Relaxed crystal structures

BaWF8 (P-62m), relaxed in r2SCAN:
{"group": "P-62m", "cell": {"a": 4.619, "c": 8.508}, "sites": [["Ba", "1a", 0, 0, 0], ["W", "1b", 0, 0, 0.5], ["F", "2c", "1/3", "2/3", 0], ["F", "6i", 0.3086, 0, 0.3622]]}

BaWF8 (P4/nmm), relaxed in r2SCAN:
{"group": "P4/nmm", "origin": 2, "cell": {"a": 7.231, "c": 4.973}, "sites": [["Ba", "2a", 0.75, 0.25, 0], ["W", "2c", 0.25, 0.25, 0.4018], ["F", "8i", 0.25, 0.4775, 0.6028], ["F", "8j", 0.4082, 0.4082, 0.1811]]}

BaWF8 (P-42m), relaxed in r2SCAN:
{"group": "P-42m", "cell": {"a": 5.045, "c": 5.482}, "sites": [["Ba", "1b", 0.5, 0.5, 0.5], ["W", "1a", 0, 0, 0], ["F", "4n", 0.1663, 0.1663, 0.2886], ["F", "4n", 0.2534, 0.2534, 0.889]]}

BaWF8 (P4nc), relaxed in r2SCAN:
{"group": "P4nc", "cell": {"a": 5.604, "c": 9.042}, "sites": [["Ba", "2a", 0, 0, 0.413], ["W", "2a", 0, 0, -0.0616], ["F", "8c", 0.2602, 0.1325, 0.0545], ["F", "8c", 0.2747, 0.9038, 0.8227]]}

BaWF8 (Cmcm), relaxed in r2SCAN:
{"group": "Cmcm", "cell": {"a": 5.389, "b": 9.779, "c": 10.443}, "sites": [["Ba", "4a", 0, 0, 0], ["W", "4c", 0, 0.3125, 0.25], ["F", "8f", 0, 0.4101, 0.0852], ["F", "8g", 0.2213, 0.9346, 0.25], ["F", "16h", 0.2183, 0.2074, 0.1405]]}

BaWF8 (P-1), relaxed in r2SCAN:
{"group": "P-1", "cell": {"a": 4.924, "b": 8.458, "c": 7.486, "alpha": 103.86, "beta": 90.35, "gamma": 92.06}, "sites": [["Ba", "2i", 0.265, 0.1826, 0.1481], ["W", "2i", 0.7671, 0.3135, 0.6969], ["F", "2i", 0.2405, 0.9169, 0.899], ["F", "2i", 0.9702, 0.5111, 0.8016], ["F", "2i", 1.0813, 0.2476, 0.8071], ["F", "2i", 0.6956, 0.091, 0.6943], ["F", "2i", 1.0067, 0.3089, 0.5025], ["F", "2i", 0.534, 0.4836, 0.6853], ["F", "2i", 0.6068, 0.3395, 0.9275], ["F", "2i", 0.5361, 0.2292, 0.4908]]}

BaWF8 (Pmma), relaxed in r2SCAN:
{"group": "Pmma", "cell": {"a": 10.401, "b": 5.196, "c": 4.877}, "sites": [["Ba", "2a", 0, 0, 0], ["W", "2f", 0.25, 0.5, 0.3924], ["F", "4j", 0.0821, 0.5, 0.1968], ["F", "4k", 0.25, 0.2254, 0.1299], ["F", "8l", 0.1404, 0.2679, 0.5932]]}

BaWF8 (P42/mbc), relaxed in r2SCAN:
{"group": "P4_2/mbc", "cell": {"a": 10.018, "c": 10.438}, "sites": [["Ba", "4b", 0, 0, 0.25], ["Ba", "4d", 0, 0.5, 0.25], ["W", "8h", 0.1988, 0.2471, 0], ["F", "8h", 0.0957, 0.411, 0], ["F", "8h", 0.0833, 0.0917, 0], ["F", "16i", 0.0861, 0.2525, 0.1565], ["F", "16i", 0.3058, 0.3552, 0.1102], ["F", "16i", 0.2913, 0.1263, 0.1134]]}

BaWF8 (P21/c), relaxed in r2SCAN:
{"group": "P2_1/c", "cell": {"a": 8.288, "b": 8.64, "c": 8.408, "beta": 96.61}, "sites": [["Ba", "4e", 0.7062, 0.0404, 0.2016], ["W", "4e", 0.256, 0.0193, 0.2773], ["F", "4e", 0.4608, 0.0998, 0.3754], ["F", "4e", 0.4186, 0.8602, 0.2464], ["F", "4e", 0.0227, 0.0452, 0.2756], ["F", "4e", 0.1574, 0.9236, 0.0845], ["F", "4e", 0.2153, 0.2351, 0.2532], ["F", "4e", 0.1886, 0.8273, 0.3684], ["F", "4e", 0.231, 1.0646, 0.4966], ["F", "4e", 0.3769, 0.0918, 0.0932]]}

BaWF8 (Pmmn), relaxed in r2SCAN:
{"group": "Pmmn", "origin": 2, "cell": {"a": 7.079, "b": 7.402, "c": 4.96}, "sites": [["Ba", "2a", 0.25, 0.25, 0.0059], ["W", "2b", 0.25, 0.75, 0.5986], ["F", "4e", 0.25, 0.5445, 0.3718], ["F", "4f", 0.5021, 0.25, 0.582], ["F", "8g", 0.0907, 0.5927, 0.8179]]}

BaWF8 (Pna21), relaxed in r2SCAN:
{"group": "Pna2_1", "cell": {"a": 10.036, "b": 10.759, "c": 5.305}, "sites": [["Ba", "4a", -0.0398, 0.1887, 0.25], ["W", "4a", 0.2367, 0.6088, 0.2277], ["F", "4a", 0.3962, 0.5402, 0.0578], ["F", "4a", 0.2742, 0.7045, -0.0823], ["F", "4a", 0.0792, 0.5936, 0.0299], ["F", "4a", 0.203, 0.4346, 0.1911], ["F", "4a", 0.3632, 0.7268, 0.3504], ["F", "4a", 0.1243, 0.5943, 0.5094], ["F", "4a", 0.3454, 0.5252, 0.4924], ["F", "4a", 0.1404, 0.7713, 0.2635]]}

BaWF8 (P212121), relaxed in r2SCAN:
{"group": "P2_12_12_1", "cell": {"a": 9.892, "b": 10.999, "c": 5.336}, "sites": [["Ba", "4a", 0.2052, 0.1832, 0.0096], ["W", "4a", 0.4854, 0.614, 0.9906], ["F", "4a", 0.6436, 0.5462, 0.8176], ["F", "4a", 0.5286, 0.7128, 0.6906], ["F", "4a", 0.3348, 0.5922, 0.7783], ["F", "4a", 0.4519, 0.4421, 0.9764], ["F", "4a", 0.6025, 0.7344, 0.1279], ["F", "4a", 0.3732, 0.6014, 0.2732], ["F", "4a", 0.6018, 0.535, 0.2527], ["F", "4a", 0.377, 0.7697, 0.0153]]}

BaWF8 (P21/c), relaxed in r2SCAN:
{"group": "P2_1/n", "cell": {"a": 5.384, "b": 9.902, "c": 11.03, "beta": 88.53}, "sites": [["Ba", "4e", 0.2745, -0.0522, 0.1771], ["W", "4e", 0.2575, 0.2386, 0.6214], ["F", "4e", 0.2217, 0.1286, 0.7753], ["F", "4e", 0.4774, 0.0921, 0.6013], ["F", "4e", 0.284, 0.2044, 0.4502], ["F", "4e", 0.9789, 0.1264, 0.6058], ["F", "4e", 0.5416, 0.2856, 0.7245], ["F", "4e", -0.0028, 0.3555, 0.5379], ["F", "4e", 0.1024, 0.3531, 0.7391], ["F", "4e", 0.4263, 0.3964, 0.5557]]}

BaWF8 (P21/c), relaxed in r2SCAN:
{"group": "P2_1/c", "cell": {"a": 5.285, "b": 11.432, "c": 10.004, "beta": 86.85}, "sites": [["Ba", "4e", 0.233, 0.1636, 0.9333], ["W", "4e", 0.2747, 0.6353, 0.2491], ["F", "4e", 0.2515, 0.7925, 0.1577], ["F", "4e", 0.4905, 0.6282, 0.0907], ["F", "4e", 0.3283, 0.4737, 0.2096], ["F", "4e", 1.0063, 0.6249, 0.1347], ["F", "4e", 0.5749, 0.7228, 0.2956], ["F", "4e", 0.9915, 0.5453, 0.3512], ["F", "4e", 0.1118, 0.7408, 0.3735], ["F", "4e", 0.4075, 0.5692, 0.4132]]}
